Relaxed structures: P63/mmc Ti(10-11) on Fm-3m RbI(100)

7 cells of Ti(10-11) on 4 of RbI(100), with [10-1-2] along [011]; the film is strained by +0.9% and −2.1% in the plane and +0.9% along its normal. The learned potential PET-MAD placed the film on the substrate, for up to three pairs of terminations. DFT then relaxed up to 6 Å on each side of the interface, with the rest of the substrate held and the rest of the film rigid, and the same atoms of each slab alone.

The interface (I20Rb20Ti84), relaxed in r2SCAN+rVV10:
124
Lattice="-10.3452 0 0 -5.1726 -10.3452 0 0 0 43.2" pbc="T T F"
Rb -10.344 -10.341 7.077
Rb -5.171 -10.341 7.077
I -12.932 -7.755 7.053
I -7.759 -7.755 7.053
Rb -10.344 -5.168 7.077
Rb -5.171 -5.168 7.077
I -7.759 -2.582 7.053
I -2.587 -2.582 7.053
I -10.35 -10.343 10.723
I -5.177 -10.343 10.723
Rb -12.921 -7.749 10.716
Rb -7.748 -7.749 10.716
I -10.35 -5.17 10.723
I -5.177 -5.17 10.723
Rb -7.748 -2.576 10.716
Rb -2.576 -2.576 10.716
I -12.931 -7.759 14.38
I -7.759 -7.759 14.38
Rb -10.345 -5.173 14.38
Rb -5.173 -5.173 14.38
I -7.759 -2.586 14.38
I -2.586 -2.586 14.38
Rb -5.173 0 14.38
Rb 0 0 14.38
I -5.191 -10.343 18.023
Rb -12.928 -7.763 18.021
I -10.336 -5.173 18.014
I -5.183 -5.18 18.014
Rb -7.758 -2.577 18.049
I -5.156 -0.002 18.022
Rb -7.765 -7.757 18.102
Rb -2.588 -2.601 18.076
I -12.912 -7.763 21.636
Rb -10.357 -5.152 21.648
Rb -5.187 -5.215 21.646
Rb -5.179 -10.34 21.659
I -7.762 -2.587 21.722
Rb -5.189 -0.035 21.663
I -2.606 -2.645 21.827
I -7.812 -7.746 21.995
Ti -13.113 -7.655 24.597
Ti -7.935 -3.227 24.635
Ti -7.913 -9.123 24.736
Ti -2.757 -1.739 24.687
Ti -7.905 -6.198 24.76
Ti -2.729 -4.685 24.794
Ti -7.903 -0.272 24.84
Ti -10.239 -7.667 25.216
Ti -5.064 -3.213 25.236
Ti -10.231 -1.768 25.24
Ti -5.05 -9.122 25.258
Ti -5.04 -6.185 25.258
Ti -10.203 -4.698 25.264
Ti -5.029 -0.265 25.271
Ti -11.946 -9.138 26.906
Ti -6.764 -7.654 26.919
Ti -11.949 -6.174 26.9
Ti -6.779 -4.706 26.911
Ti -11.944 -3.228 26.909
Ti -6.776 -1.731 26.912
Ti -1.611 -0.268 26.918
Ti -3.928 -7.657 27.325
Ti -9.108 -3.22 27.331
Ti -3.946 -1.748 27.346
Ti -9.126 -9.124 27.35
Ti -9.131 -6.19 27.354
Ti -3.959 -4.691 27.362
Ti -9.139 -0.27 27.376
Ti -5.549 -9.122 29.173
Ti -10.726 -7.655 29.178
Ti -5.549 -6.186 29.169
Ti -10.724 -4.694 29.165
Ti -5.552 -3.218 29.175
Ti -10.725 -1.753 29.177
Ti -5.554 -0.267 29.169
Ti -13.097 -9.129 29.554
Ti -7.924 -7.651 29.554
Ti -13.097 -6.173 29.554
Ti -7.924 -4.695 29.554
Ti -2.751 -3.217 29.554
Ti -7.924 -1.739 29.554
Ti -2.751 -0.262 29.554
Ti -9.517 -9.129 31.427
Ti -4.345 -7.651 31.427
Ti -9.517 -6.173 31.427
Ti -4.345 -4.695 31.427
Ti -9.517 -3.217 31.427
Ti -4.345 -1.739 31.427
Ti -9.517 -0.262 31.427
Ti -6.731 -9.124 31.8
Ti -11.904 -7.646 31.8
Ti -6.731 -6.168 31.8
Ti -11.904 -4.69 31.8
Ti -6.731 -3.212 31.8
Ti -1.559 -1.734 31.8
Ti -6.731 -0.257 31.8
Ti -13.537 -9.129 33.639
Ti -8.365 -7.651 33.639
Ti -3.192 -6.173 33.639
Ti -8.365 -4.695 33.639
Ti -3.192 -3.217 33.639
Ti -8.365 -1.739 33.639
Ti -3.192 -0.261 33.639
Ti -10.722 -9.116 34.086
Ti -5.55 -7.638 34.086
Ti -10.722 -6.16 34.086
Ti -5.55 -4.683 34.086
Ti -10.722 -3.205 34.086
Ti -5.55 -1.727 34.086
Ti -0.377 -0.249 34.086
Ti -7.278 -9.122 35.732
Ti -12.45 -7.644 35.732
Ti -7.278 -6.166 35.732
Ti -12.45 -4.689 35.732
Ti -7.278 -3.211 35.732
Ti -2.105 -1.733 35.732
Ti -7.278 -0.255 35.732
Ti -14.824 -9.111 36.138
Ti -9.651 -7.633 36.138
Ti -4.479 -6.155 36.138
Ti -9.651 -4.677 36.138
Ti -4.479 -3.199 36.138
Ti -9.651 -1.721 36.138
Ti -4.479 -0.243 36.138

The strained slab of P63/mmc Ti(10-11) alone (Ti84), relaxed in r2SCAN+rVV10:
84
Lattice="-10.3452 0 0 -5.1726 -10.3452 0 0 0 25.6" pbc="T T F"
Ti -7.97 -9.154 7.1
Ti -13.143 -7.676 7.1
Ti -7.97 -6.198 7.101
Ti -2.797 -4.72 7.1
Ti -7.97 -3.242 7.1
Ti -2.797 -1.765 7.1
Ti -7.97 -0.287 7.1
Ti -5.104 -9.169 7.51
Ti -10.277 -7.691 7.51
Ti -5.105 -6.213 7.51
Ti -10.278 -4.735 7.51
Ti -5.105 -3.257 7.51
Ti -10.278 -1.779 7.51
Ti -5.104 -0.3 7.51
Ti -12.01 -9.159 9.234
Ti -6.838 -7.68 9.234
Ti -12.01 -6.203 9.234
Ti -6.837 -4.725 9.234
Ti -1.664 -3.247 9.235
Ti -6.837 -1.77 9.234
Ti -1.665 -0.291 9.234
Ti -9.185 -9.172 9.648
Ti -4.012 -7.694 9.648
Ti -9.185 -6.216 9.649
Ti -4.012 -4.738 9.648
Ti -9.184 -3.261 9.649
Ti -4.011 -1.783 9.648
Ti -9.184 -0.306 9.648
Ti -5.613 -9.169 11.497
Ti -10.785 -7.691 11.497
Ti -5.613 -6.213 11.497
Ti -10.785 -4.735 11.497
Ti -5.613 -3.257 11.497
Ti -10.785 -1.779 11.497
Ti -5.613 -0.301 11.497
Ti -13.162 -9.169 11.868
Ti -7.99 -7.692 11.868
Ti -13.162 -6.214 11.868
Ti -7.99 -4.736 11.868
Ti -2.817 -3.258 11.868
Ti -7.99 -1.78 11.868
Ti -2.817 -0.302 11.868
Ti -9.583 -9.169 13.74
Ti -4.41 -7.692 13.74
Ti -9.583 -6.214 13.74
Ti -4.41 -4.736 13.74
Ti -9.583 -3.258 13.74
Ti -4.41 -1.78 13.74
Ti -9.583 -0.302 13.74
Ti -6.797 -9.165 14.114
Ti -11.97 -7.687 14.114
Ti -6.797 -6.209 14.114
Ti -11.97 -4.731 14.114
Ti -6.797 -3.253 14.114
Ti -1.625 -1.775 14.114
Ti -6.797 -0.297 14.114
Ti -13.603 -9.169 15.952
Ti -8.431 -7.691 15.952
Ti -3.258 -6.213 15.952
Ti -8.431 -4.736 15.952
Ti -3.258 -3.258 15.952
Ti -8.431 -1.78 15.952
Ti -3.258 -0.302 15.952
Ti -10.788 -9.157 16.4
Ti -5.616 -7.679 16.4
Ti -10.788 -6.201 16.4
Ti -5.616 -4.723 16.4
Ti -10.788 -3.245 16.4
Ti -5.616 -1.767 16.4
Ti -0.443 -0.289 16.4
Ti -7.344 -9.163 18.045
Ti -12.516 -7.685 18.045
Ti -7.344 -6.207 18.045
Ti -12.516 -4.729 18.045
Ti -7.344 -3.251 18.045
Ti -2.171 -1.774 18.045
Ti -7.344 -0.296 18.045
Ti -14.89 -9.152 18.452
Ti -9.717 -7.674 18.452
Ti -4.545 -6.196 18.452
Ti -9.717 -4.718 18.452
Ti -4.545 -3.24 18.452
Ti -9.717 -1.762 18.452
Ti -4.545 -0.284 18.452
